Relaxed structures from a DFT study of Pt on W's site at the coherent twin boundary on (112) in W (Im-3m)

They can include metastable forms and reference structures, such as a clean host or a free molecule. Learned potentials proposed many of the starting structures, and made any amorphous part.

A guest at one site (PtW167), relaxed in r2SCAN with the slip held:
168
Lattice="0 -8.9631 0 8.2331 4.4815 0 0 0 36.4246" pbc="T T T"
W 0.911 -6.722 1.212
W 3.656 -6.722 1.215
W 0.911 -2.241 1.213
W 3.654 -2.241 1.213
W 6.403 -2.241 1.215
W 6.402 2.241 1.216
W 0.002 -4.481 2.509
W 2.746 -4.482 2.507
W 5.486 -4.482 2.508
W 0.002 -0.001 2.509
W 2.746 0 2.507
W 5.486 0 2.508
W 1.836 -6.722 3.808
W 1.834 -2.241 3.804
W 4.58 -2.241 3.802
W 7.316 -2.241 3.793
W 4.577 2.241 3.815
W 7.321 2.241 3.804
W 0.923 -4.484 5.09
W 3.67 -4.484 5.093
W 6.418 -4.479 5.094
W 0.923 0.003 5.09
W 3.67 0.003 5.093
W 6.418 -0.003 5.094
W 0.014 -6.722 6.375
W 2.737 -6.722 6.401
W 0.005 -2.241 6.392
W 2.747 -2.241 6.378
W 5.492 -2.241 6.398
W 5.504 2.241 6.4
W 4.58 -4.486 7.649
W 4.58 0.005 7.649
W 1.851 -4.48 7.664
W 7.34 -4.467 7.672
W 1.851 -0.002 7.664
W 7.34 -0.015 7.672
Pt 0.826 -6.722 9.022
W 3.695 -6.722 9.022
W 0.919 -2.241 9.022
W 3.642 -2.241 9.022
W 6.292 -2.241 9.022
W 6.411 2.241 9.022
W 1.851 -4.48 10.381
W 4.58 -4.486 10.396
W 7.34 -4.467 10.373
W 1.851 -0.002 10.381
W 4.58 0.005 10.396
W 7.34 -0.015 10.373
W 2.737 -6.722 11.644
W 5.492 -2.241 11.646
W 5.504 2.241 11.644
W 0.014 -6.722 11.67
W 0.005 -2.241 11.652
W 2.747 -2.241 11.667
W 0.923 -4.484 12.955
W 3.67 -4.484 12.952
W 6.418 -4.479 12.95
W 0.923 0.003 12.955
W 3.67 0.003 12.952
W 6.418 -0.003 12.95
W 1.836 -6.722 14.236
W 1.834 -2.241 14.241
W 4.58 -2.241 14.242
W 4.577 2.241 14.23
W 7.321 2.241 14.24
W 7.316 -2.241 14.252
W 0.002 -4.481 15.535
W 2.746 -4.482 15.537
W 5.486 -4.482 15.536
W 0.002 -0.001 15.535
W 2.746 0 15.537
W 5.486 0 15.536
W 0.911 -6.722 16.832
W 3.656 -6.722 16.83
W 0.911 -2.241 16.831
W 3.654 -2.241 16.832
W 6.403 -2.241 16.83
W 6.402 2.241 16.829
W 1.825 -4.482 18.125
W 4.571 -4.481 18.125
W 7.313 -4.482 18.127
W 1.825 0 18.125
W 4.571 -0.001 18.125
W 7.313 0.001 18.127
W 2.74 -6.722 19.421
W 2.739 -2.241 19.421
W 5.482 -2.241 19.421
W 8.227 -2.241 19.42
W 5.482 2.241 19.421
W 8.228 2.241 19.421
W 0.908 -4.482 20.716
W 3.651 -4.482 20.717
W 6.397 -4.482 20.716
W 0.908 0 20.716
W 3.651 0 20.717
W 6.397 0.001 20.716
W 1.82 -6.722 22.013
W 1.82 -2.241 22.013
W 4.565 -2.241 22.012
W 7.309 -2.241 22.013
W 4.565 2.241 22.013
W 7.309 2.241 22.012
W 2.733 -4.481 23.3
W 5.478 -4.481 23.3
W 8.222 -4.481 23.3
W 2.733 0 23.3
W 5.478 0 23.3
W 8.222 0 23.3
W 0.919 -6.722 24.6
W 3.663 -6.722 24.6
W 0.918 -2.241 24.6
W 3.663 -2.241 24.6
W 6.407 -2.241 24.6
W 6.407 2.241 24.601
W 1.829 -4.481 25.864
W 4.574 -4.482 25.864
W 7.319 -4.481 25.864
W 1.829 0 25.864
W 4.574 0 25.864
W 7.319 0 25.864
W 0.028 -6.722 27.235
W 2.773 -6.722 27.235
W 0.028 -2.241 27.235
W 2.773 -2.241 27.235
W 5.517 -2.241 27.235
W 5.517 2.241 27.235
W 1.829 -4.481 28.605
W 4.574 -4.482 28.606
W 7.319 -4.481 28.605
W 1.829 0 28.605
W 4.574 0 28.606
W 7.319 0 28.605
W 0.919 -6.722 29.869
W 3.663 -6.722 29.869
W 0.918 -2.241 29.869
W 3.663 -2.241 29.869
W 6.407 -2.241 29.869
W 6.407 2.241 29.869
W 2.733 -4.481 31.169
W 5.478 -4.481 31.169
W 8.222 -4.481 31.169
W 2.733 0 31.169
W 5.478 0 31.169
W 8.222 0 31.169
W 1.82 -6.722 32.456
W 1.82 -2.241 32.456
W 4.565 -2.241 32.457
W 7.309 -2.241 32.456
W 4.565 2.241 32.456
W 7.309 2.241 32.457
W 0.908 -4.482 33.753
W 3.651 -4.482 33.753
W 6.397 -4.482 33.753
W 0.908 0 33.753
W 3.651 0 33.753
W 6.397 0.001 33.753
W 2.74 -6.722 35.049
W 2.739 -2.241 35.048
W 5.482 -2.241 35.048
W 8.227 -2.241 35.049
W 5.482 2.241 35.048
W 8.228 2.241 35.049
W 1.825 -4.482 36.344
W 4.571 -4.481 36.345
W 7.313 -4.482 36.342
W 1.825 0 36.344
W 4.571 -0.001 36.345
W 7.313 0.001 36.342

A guest at one site (PtW167), relaxed in r2SCAN with the slip held:
168
Lattice="0 -8.9631 0 8.2331 4.4815 0 0 0 36.4246" pbc="T T T"
W 0.913 -6.721 1.215
W 3.657 -6.723 1.215
W 0.913 -2.242 1.215
W 3.657 -2.24 1.215
W 6.4 -2.242 1.215
W 6.4 2.242 1.215
W 0 -4.482 2.509
W 2.746 -4.482 2.509
W 5.493 -4.482 2.507
W -0.001 0 2.504
W 2.75 0 2.508
W 5.485 0 2.521
W 1.837 -6.724 3.806
W 1.837 -2.239 3.806
W 4.587 -2.237 3.807
W 7.327 -2.238 3.806
W 4.587 2.237 3.807
W 7.327 2.238 3.806
W 0.932 -4.482 5.092
W 3.686 -4.482 5.075
W 6.42 -4.482 5.101
W 0.918 0 5.053
W 3.654 0 5.118
W 6.438 0 5.104
W 0.031 -6.757 6.411
W 2.773 -6.697 6.383
W 2.773 -2.266 6.383
W 0.031 -2.206 6.411
W 5.506 -2.237 6.389
W 5.506 2.237 6.389
W 1.852 -4.482 7.638
Pt 1.897 0 7.63
W 4.587 -4.482 7.67
W 7.305 -4.482 7.674
W 4.651 0 7.653
W 7.365 0 7.668
W 3.642 -6.76 8.989
W 0.87 -6.708 9.046
W 0.87 -2.255 9.046
W 3.642 -2.203 8.989
W 6.39 -2.241 9.032
W 6.39 2.241 9.032
W 1.823 0 10.338
W 1.829 -4.482 10.376
W 4.559 -4.482 10.383
W 7.316 -4.482 10.408
W 4.588 0 10.397
W 7.309 0 10.4
W 8.231 -2.241 11.647
W 8.231 2.241 11.647
W 2.738 -6.734 11.65
W 2.738 -2.229 11.65
W 5.477 -2.241 11.658
W 5.477 2.241 11.658
W 0.921 -4.482 12.949
W 3.654 0 12.944
W 3.658 -4.482 12.95
W 6.403 -4.482 12.956
W 0.914 0 12.951
W 6.408 0 12.958
W 1.83 -6.723 14.237
W 1.83 -2.24 14.237
W 4.574 -2.242 14.241
W 7.318 -2.239 14.241
W 4.574 2.242 14.241
W 7.318 2.239 14.241
W 0 -4.482 15.537
W 2.743 -4.482 15.533
W 5.487 -4.482 15.537
W 0 0 15.534
W 2.743 0 15.534
W 5.486 0 15.535
W 0.914 -6.722 16.83
W 3.657 -6.722 16.831
W 0.914 -2.241 16.83
W 3.657 -2.241 16.831
W 6.403 -2.241 16.83
W 6.403 2.241 16.83
W 1.829 -4.482 18.126
W 4.573 -4.482 18.125
W 7.318 -4.482 18.125
W 1.829 0 18.125
W 4.574 0 18.126
W 7.318 0 18.125
W 0 -6.723 19.421
W 2.745 -6.723 19.42
W 0 -2.24 19.421
W 2.745 -2.24 19.42
W 5.489 -2.24 19.422
W 5.489 2.24 19.422
W 0.915 -4.482 20.716
W 3.659 -4.482 20.717
W 6.403 -4.482 20.716
W 0.915 0 20.717
W 3.659 0 20.716
W 6.403 0 20.717
W 1.828 -6.722 22.013
W 1.828 -2.241 22.013
W 4.572 -2.241 22.013
W 7.317 -2.241 22.013
W 4.572 2.241 22.013
W 7.317 2.241 22.013
W 2.741 -4.482 23.3
W 5.486 -4.482 23.3
W 8.23 -4.482 23.3
W 2.741 0 23.3
W 5.486 0 23.3
W 8.23 0 23.3
W 0.925 -6.722 24.601
W 3.669 -6.723 24.6
W 0.925 -2.241 24.601
W 3.669 -2.241 24.6
W 6.414 -2.24 24.6
W 6.414 2.24 24.6
W 1.837 -4.482 25.865
W 4.582 -4.482 25.864
W 7.325 -4.482 25.864
W 1.836 0 25.865
W 4.582 0 25.865
W 7.326 0 25.865
W 0.025 -6.723 27.235
W 2.769 -6.722 27.234
W 0.025 -2.24 27.235
W 2.769 -2.241 27.234
W 5.514 -2.241 27.234
W 5.514 2.241 27.234
W 1.818 -4.482 28.607
W 4.563 -4.482 28.605
W 7.308 -4.482 28.605
W 1.82 0 28.606
W 4.562 0 28.606
W 7.307 0 28.606
W 0.909 -6.722 29.869
W 3.654 -6.722 29.869
W 0.909 -2.241 29.869
W 3.654 -2.241 29.869
W 6.398 -2.24 29.869
W 6.398 2.24 29.869
W 2.724 -4.482 31.169
W 5.47 -4.482 31.169
W 8.213 -4.482 31.17
W 2.724 0 31.17
W 5.469 0 31.17
W 8.213 0 31.17
W 1.813 -6.722 32.457
W 1.813 -2.241 32.457
W 4.557 -2.241 32.457
W 7.302 -2.241 32.457
W 4.557 2.241 32.457
W 7.302 2.241 32.457
W 0.901 -4.482 33.754
W 3.646 -4.482 33.753
W 6.39 -4.482 33.754
W 0.902 0 33.755
W 3.646 0 33.754
W 6.39 0 33.753
W 2.734 -6.722 35.049
W 2.734 -2.241 35.049
W 5.479 -2.241 35.05
W 8.222 -2.24 35.047
W 5.479 2.241 35.05
W 8.222 2.24 35.047
W 1.822 -4.482 36.342
W 4.564 -4.482 36.344
W 7.311 -4.482 36.344
W 1.822 0 36.344
W 4.568 0 36.345
W 7.31 0 36.346

A guest at one site (PtW167), relaxed in r2SCAN with the slip held:
168
Lattice="0 -8.9631 0 8.2331 4.4815 0 0 0 36.4246" pbc="T T T"
W 0.917 -6.722 1.213
W 3.654 -6.722 1.222
W 0.916 -2.241 1.211
W 3.662 -2.241 1.209
W 6.401 -2.241 1.207
W 6.403 2.241 1.211
W 0.004 -4.482 2.507
W 2.752 -4.485 2.507
W 5.492 -4.483 2.505
W 0.004 0.001 2.507
W 2.752 0.003 2.507
W 5.492 0.001 2.505
W 1.817 -6.722 3.828
W 1.847 -2.241 3.791
W 4.583 -2.241 3.807
W 7.315 -2.241 3.774
W 4.599 2.241 3.811
W 7.323 2.241 3.8
W 3.675 -4.488 5.087
W 6.438 -4.456 5.105
W 0.937 -4.445 5.071
W 0.937 -0.037 5.071
W 3.675 0.007 5.087
W 6.438 -0.025 5.105
Pt 0.066 -6.722 6.403
W 2.796 -6.722 6.378
W 2.732 -2.241 6.398
W 5.462 -2.241 6.39
W 5.508 2.241 6.396
W 8.226 2.241 6.388
W 1.805 -4.511 7.626
W 1.805 0.029 7.626
W 4.58 -4.479 7.652
W 7.303 -4.494 7.682
W 4.58 -0.002 7.652
W 7.303 0.013 7.682
W 3.651 -6.722 9.017
W 0.896 -2.241 9.013
W 3.629 -2.241 9.013
W 6.388 -2.241 9.013
W 6.376 2.241 9.04
W 0.915 -6.722 9.064
W 1.834 -4.489 10.375
W 4.573 -4.481 10.391
W 7.316 -4.488 10.392
W 1.834 0.008 10.375
W 4.573 -0.001 10.391
W 7.316 0.007 10.392
W 8.229 -2.241 11.648
W 2.745 -6.722 11.663
W 0.002 -2.241 11.652
W 2.739 -2.241 11.655
W 5.487 -2.241 11.651
W 5.484 2.241 11.662
W 0.922 -4.481 12.953
W 3.666 -4.479 12.951
W 6.412 -4.481 12.955
W 0.922 0 12.953
W 3.666 -0.002 12.951
W 6.412 -0.001 12.955
W 1.834 -6.722 14.239
W 1.835 -2.241 14.241
W 4.579 -2.241 14.24
W 7.322 -2.241 14.243
W 4.58 2.241 14.245
W 7.325 2.241 14.242
W 0.003 -4.482 15.537
W 2.747 -4.48 15.537
W 5.491 -4.481 15.536
W 0.003 0 15.537
W 2.747 -0.001 15.537
W 5.491 0 15.536
W 0.916 -6.722 16.832
W 3.66 -6.722 16.832
W 0.915 -2.241 16.832
W 3.66 -2.241 16.832
W 6.404 -2.241 16.832
W 6.405 2.241 16.833
W 1.83 -4.482 18.127
W 4.574 -4.482 18.127
W 7.318 -4.481 18.127
W 1.83 0 18.127
W 4.574 0.001 18.127
W 7.318 0 18.127
W 2.743 -6.722 19.422
W 2.744 -2.241 19.422
W 5.488 -2.241 19.423
W 8.232 -2.241 19.422
W 5.487 2.241 19.422
W 8.232 2.241 19.423
W 0.912 -4.481 20.717
W 3.656 -4.482 20.717
W 6.401 -4.481 20.718
W 0.912 0 20.717
W 3.656 0 20.717
W 6.401 0 20.718
W 1.825 -6.722 22.014
W 1.824 -2.241 22.014
W 4.569 -2.241 22.013
W 7.314 -2.241 22.014
W 4.569 2.241 22.013
W 7.313 2.241 22.014
W 2.736 -4.481 23.3
W 5.481 -4.481 23.3
W 8.225 -4.482 23.301
W 2.736 0 23.3
W 5.481 0 23.3
W 8.225 0 23.301
W 0.919 -6.722 24.601
W 3.663 -6.722 24.601
W 0.919 -2.241 24.601
W 3.663 -2.241 24.601
W 6.407 -2.241 24.601
W 6.408 2.241 24.601
W 1.828 -4.481 25.865
W 4.573 -4.482 25.865
W 7.317 -4.481 25.865
W 1.828 0 25.865
W 4.573 0 25.865
W 7.317 0 25.865
W 0.017 -6.722 27.235
W 2.761 -6.722 27.235
W 0.017 -2.241 27.236
W 2.761 -2.241 27.235
W 5.506 -2.241 27.236
W 5.505 2.241 27.235
W 1.822 -4.482 28.606
W 4.567 -4.482 28.605
W 7.311 -4.482 28.606
W 1.822 0 28.606
W 4.567 0 28.605
W 7.311 0 28.606
W 0.914 -6.722 29.869
W 3.658 -6.722 29.869
W 0.914 -2.241 29.869
W 3.658 -2.241 29.87
W 6.402 -2.241 29.869
W 6.402 2.241 29.87
W 2.731 -4.482 31.169
W 5.476 -4.482 31.169
W 8.22 -4.481 31.169
W 2.731 0 31.169
W 5.476 0 31.169
W 8.22 0 31.169
W 1.821 -6.722 32.456
W 1.82 -2.241 32.456
W 4.565 -2.241 32.457
W 7.31 -2.241 32.457
W 4.564 2.241 32.457
W 7.309 2.241 32.457
W 0.909 -4.481 33.753
W 3.654 -4.481 33.753
W 6.397 -4.483 33.751
W 0.909 0 33.753
W 3.654 -0.001 33.753
W 6.397 0.001 33.751
W 2.743 -6.722 35.05
W 2.74 -2.241 35.048
W 5.487 -2.241 35.048
W 8.229 -2.241 35.048
W 5.486 2.241 35.05
W 8.23 2.241 35.046
W 1.83 -4.482 36.342
W 4.573 -4.48 36.341
W 7.319 -4.482 36.342
W 1.83 0.001 36.342
W 4.573 -0.001 36.341
W 7.319 0.001 36.342

A guest at one site (PtW167), relaxed in r2SCAN with the slip held:
168
Lattice="0 -8.9631 0 8.2331 4.4815 0 0 0 36.4246" pbc="T T T"
Pt 0.916 -6.722 1.21
W 3.701 -6.722 1.211
W 0.917 -2.241 1.212
W 3.654 -2.241 1.214
W 6.366 -2.241 1.212
W 6.412 2.241 1.208
W 2.725 -4.509 2.489
W 5.495 -4.48 2.507
W 2.725 0.028 2.489
W 5.495 -0.001 2.507
W 8.223 0.03 2.524
W 8.223 4.451 2.524
W 1.848 -6.722 3.839
W 1.839 -2.241 3.804
W 4.564 -2.241 3.79
W 7.346 -2.241 3.77
W 4.578 2.241 3.802
W 7.318 2.241 3.813
W 0.924 -4.482 5.088
W 3.67 -4.478 5.089
W 6.409 -4.478 5.089
W 0.924 0.001 5.088
W 3.67 -0.004 5.089
W 6.409 -0.004 5.089
W 2.744 -6.722 6.401
W 2.744 -2.241 6.387
W 5.497 -2.241 6.374
W 8.228 -2.241 6.389
W 5.484 2.241 6.388
W 8.232 2.241 6.387
W 1.833 -4.48 7.65
W 1.833 -0.002 7.65
W 4.576 -4.481 7.652
W 7.321 -4.482 7.653
W 4.576 -0.001 7.652
W 7.321 0.001 7.653
W 0.899 -6.722 9.023
W 3.642 -6.722 9.016
W 0.903 -2.241 9.025
W 3.646 -2.241 9.02
W 6.389 -2.241 9.02
W 6.392 2.241 9.021
W 1.836 -4.481 10.391
W 4.581 -4.481 10.39
W 7.324 -4.48 10.392
W 1.836 0 10.391
W 4.581 -0.001 10.39
W 7.324 -0.001 10.392
W -0.001 -6.722 11.656
W 2.744 -6.722 11.655
W 2.744 -2.241 11.656
W 5.487 -2.241 11.655
W 5.488 2.241 11.654
W 8.232 2.241 11.655
W 0.925 -4.482 12.955
W 3.67 -4.482 12.955
W 6.414 -4.482 12.955
W 0.925 0 12.955
W 3.67 0 12.955
W 6.414 0 12.955
W 1.836 -6.722 14.242
W 1.836 -2.241 14.242
W 4.58 -2.241 14.242
W 7.325 -2.241 14.242
W 4.58 2.241 14.242
W 7.324 2.241 14.242
W 0.003 -4.482 15.538
W 2.748 -4.482 15.538
W 5.492 -4.481 15.538
W 0.003 0 15.538
W 2.748 0 15.538
W 5.492 0 15.538
W 0.916 -6.722 16.833
W 3.66 -6.722 16.833
W 0.916 -2.241 16.833
W 3.66 -2.241 16.834
W 6.404 -2.241 16.833
W 6.404 2.241 16.833
W 1.829 -4.481 18.128
W 4.573 -4.482 18.128
W 7.318 -4.482 18.128
W 1.829 0 18.128
W 4.573 0 18.128
W 7.318 0 18.128
W 2.743 -6.722 19.423
W 2.743 -2.241 19.423
W 5.487 -2.241 19.423
W 8.231 -2.241 19.423
W 5.487 2.241 19.423
W 8.231 2.241 19.423
W 0.911 -4.481 20.718
W 3.655 -4.481 20.718
W 6.399 -4.482 20.718
W 0.911 0 20.718
W 3.655 0 20.718
W 6.399 0 20.718
W 1.823 -6.722 22.014
W 1.823 -2.241 22.014
W 4.567 -2.241 22.014
W 7.311 -2.241 22.014
W 4.567 2.241 22.014
W 7.311 2.241 22.014
W 2.734 -4.482 23.301
W 5.478 -4.482 23.301
W 8.223 -4.481 23.301
W 2.734 0 23.301
W 5.478 0 23.301
W 8.223 0 23.301
W 0.916 -6.722 24.601
W 3.66 -6.722 24.601
W 0.916 -2.241 24.601
W 3.661 -2.241 24.601
W 6.406 -2.241 24.6
W 6.405 2.241 24.601
W 1.825 -4.482 25.866
W 4.57 -4.482 25.865
W 7.314 -4.481 25.865
W 1.825 0 25.866
W 4.57 0 25.865
W 7.314 0 25.865
W 0.015 -6.722 27.238
W 2.76 -6.722 27.236
W 0.013 -2.241 27.235
W 2.758 -2.241 27.236
W 5.502 -2.241 27.236
W 5.502 2.241 27.234
W 1.823 -4.481 28.607
W 4.568 -4.481 28.607
W 7.312 -4.483 28.602
W 1.823 -0.001 28.607
W 4.568 -0.001 28.607
W 7.312 0.001 28.602
W 0.916 -6.722 29.869
W 3.661 -6.722 29.871
W 0.915 -2.241 29.869
W 3.658 -2.241 29.869
W 6.405 -2.241 29.87
W 6.405 2.241 29.873
W 2.735 -4.482 31.17
W 5.478 -4.481 31.168
W 8.225 -4.482 31.17
W 2.735 0 31.17
W 5.478 -0.001 31.168
W 8.225 0.001 31.17
W 7.309 -2.241 32.447
W 1.825 -6.722 32.456
W 1.824 -2.241 32.456
W 4.57 -2.241 32.455
W 4.56 2.241 32.468
W 7.311 2.241 32.456
W 0.912 -4.482 33.752
W 3.66 -4.486 33.753
W 6.4 -4.485 33.752
W 0.912 0.001 33.752
W 3.66 0.004 33.753
W 6.4 0.003 33.752
W 2.75 -2.241 35.035
W 5.489 -2.241 35.048
W 8.222 -2.241 35.01
W 8.23 2.241 35.046
W 2.721 -6.722 35.08
W 5.506 2.241 35.059
W 4.573 -4.484 36.34
W 1.846 -4.45 36.324
W 1.846 -0.032 36.324
W 4.573 0.002 36.34
W 7.344 -4.453 36.358
W 7.344 -0.028 36.358

A guest at one site (PtW167), relaxed in r2SCAN with the slip held:
168
Lattice="0 -8.9631 0 8.2331 4.4815 0 0 0 36.4246" pbc="T T T"
W 3.635 -6.75 1.193
W 0.9 -6.691 1.227
W 0.9 -2.272 1.227
W 3.635 -2.213 1.193
W 6.406 -2.243 1.211
W 6.406 2.243 1.211
W 2.749 -4.482 2.507
W 5.476 -4.482 2.494
W 0.024 0 2.473
W 2.755 0 2.543
W 5.49 0 2.504
W 8.229 0 2.518
W 1.836 -6.723 3.802
W 1.836 -2.24 3.802
W 4.58 -2.243 3.802
W 7.32 -2.244 3.801
W 4.58 2.243 3.802
W 7.32 2.244 3.801
W 0.925 -4.482 5.087
W 3.67 -4.482 5.088
W 6.42 -4.482 5.076
W 0.921 0 5.089
W 3.673 0 5.098
W 6.41 0 5.089
W 2.741 -6.722 6.387
W 2.741 -2.241 6.387
W 5.487 -2.24 6.39
W 8.23 -2.24 6.387
W 5.487 2.24 6.39
W 8.23 2.24 6.387
W 4.578 -4.482 7.648
W 7.321 -4.482 7.65
W 1.836 -4.482 7.654
W 1.831 0 7.651
W 4.577 0 7.653
W 7.327 0 7.651
W 0.902 -6.723 9.021
W 3.646 -6.721 9.023
W 0.902 -2.24 9.021
W 3.646 -2.242 9.023
W 6.39 -2.24 9.019
W 6.39 2.24 9.019
W 1.836 -4.482 10.393
W 4.582 -4.482 10.391
W 7.326 -4.482 10.39
W 1.838 0 10.391
W 4.581 0 10.392
W 7.324 0 10.39
W 0 -6.722 11.655
W 2.744 -6.722 11.655
W 0 -2.241 11.655
W 2.744 -2.241 11.655
W 5.489 -2.242 11.656
W 5.489 2.242 11.656
W 0.926 -4.482 12.956
W 3.67 -4.482 12.955
W 6.415 -4.482 12.955
W 0.926 0 12.955
W 3.671 0 12.956
W 6.415 0 12.956
W 1.837 -6.722 14.242
W 1.837 -2.241 14.242
W 4.581 -2.241 14.242
W 7.326 -2.241 14.242
W 4.581 2.241 14.242
W 7.326 2.241 14.242
W 0.004 -4.482 15.538
W 2.748 -4.482 15.539
W 5.493 -4.482 15.538
W 0.004 0 15.538
W 2.748 0 15.538
W 5.493 0 15.538
W 0.916 -6.722 16.834
W 3.661 -6.722 16.833
W 0.916 -2.241 16.834
W 3.661 -2.241 16.833
W 6.405 -2.241 16.834
W 6.405 2.241 16.834
W 1.83 -4.482 18.128
W 4.574 -4.482 18.128
W 7.318 -4.482 18.129
W 1.83 0 18.128
W 4.574 0 18.128
W 7.318 0 18.129
W 2.743 -6.722 19.423
W 2.743 -2.241 19.423
W 5.487 -2.241 19.423
W 8.231 -2.241 19.424
W 5.487 2.241 19.423
W 8.231 2.241 19.424
W 0.911 -4.482 20.718
W 3.655 -4.482 20.719
W 6.399 -4.482 20.719
W 0.911 0 20.719
W 3.655 0 20.719
W 6.399 0 20.719
W 1.822 -6.722 22.015
W 1.822 -2.241 22.015
W 4.567 -2.241 22.015
W 7.311 -2.241 22.015
W 4.567 2.241 22.015
W 7.311 2.241 22.015
W 2.733 -4.482 23.301
W 5.477 -4.482 23.301
W 8.222 -4.482 23.301
W 2.733 0 23.302
W 5.477 0 23.302
W 8.222 0 23.302
W 0.915 -6.722 24.602
W 3.659 -6.722 24.602
W 0.915 -2.241 24.602
W 3.659 -2.241 24.602
W 6.403 -2.24 24.601
W 6.403 2.24 24.601
W 1.823 -4.482 25.864
W 4.568 -4.482 25.867
W 7.311 -4.482 25.865
W 1.822 0 25.866
W 4.567 0 25.867
W 7.31 0 25.866
W 0.013 -6.721 27.234
W 2.757 -6.723 27.236
W 0.013 -2.242 27.234
W 2.757 -2.24 27.236
W 5.503 -2.242 27.238
W 5.503 2.242 27.238
W 1.823 -4.482 28.603
W 4.565 -4.482 28.606
W 7.315 -4.482 28.604
W 1.828 0 28.606
W 4.571 0 28.607
W 7.315 0 28.609
W 0.919 -6.722 29.87
W 3.663 -6.722 29.87
W 0.919 -2.241 29.87
W 3.663 -2.241 29.87
W 6.405 -2.242 29.867
W 6.405 2.242 29.867
W 2.735 -4.482 31.17
W 5.482 -4.482 31.168
W 8.219 -4.482 31.159
W 2.738 0 31.168
W 5.472 0 31.181
W 8.222 0 31.169
W 1.824 -6.723 32.455
W 1.824 -2.24 32.455
W 4.572 -2.237 32.456
W 7.312 -2.238 32.455
W 4.572 2.237 32.456
W 7.312 2.238 32.455
W 3.663 -4.482 33.739
W 0.904 0 33.714
W 0.91 -4.482 33.75
W 6.403 -4.482 33.753
W 3.635 0 33.784
W 6.417 0 33.763
W 2.759 -6.691 35.03
W 2.759 -2.272 35.03
W 5.486 -2.239 35.046
W 5.486 2.239 35.046
W 0.024 -6.75 35.064
W 0.024 -2.213 35.064
W 1.83 -4.482 36.341
W 4.567 -4.482 36.344
W 7.279 -4.482 36.341
Pt 1.83 0 36.341
W 4.613 0 36.341
W 7.326 0 36.338
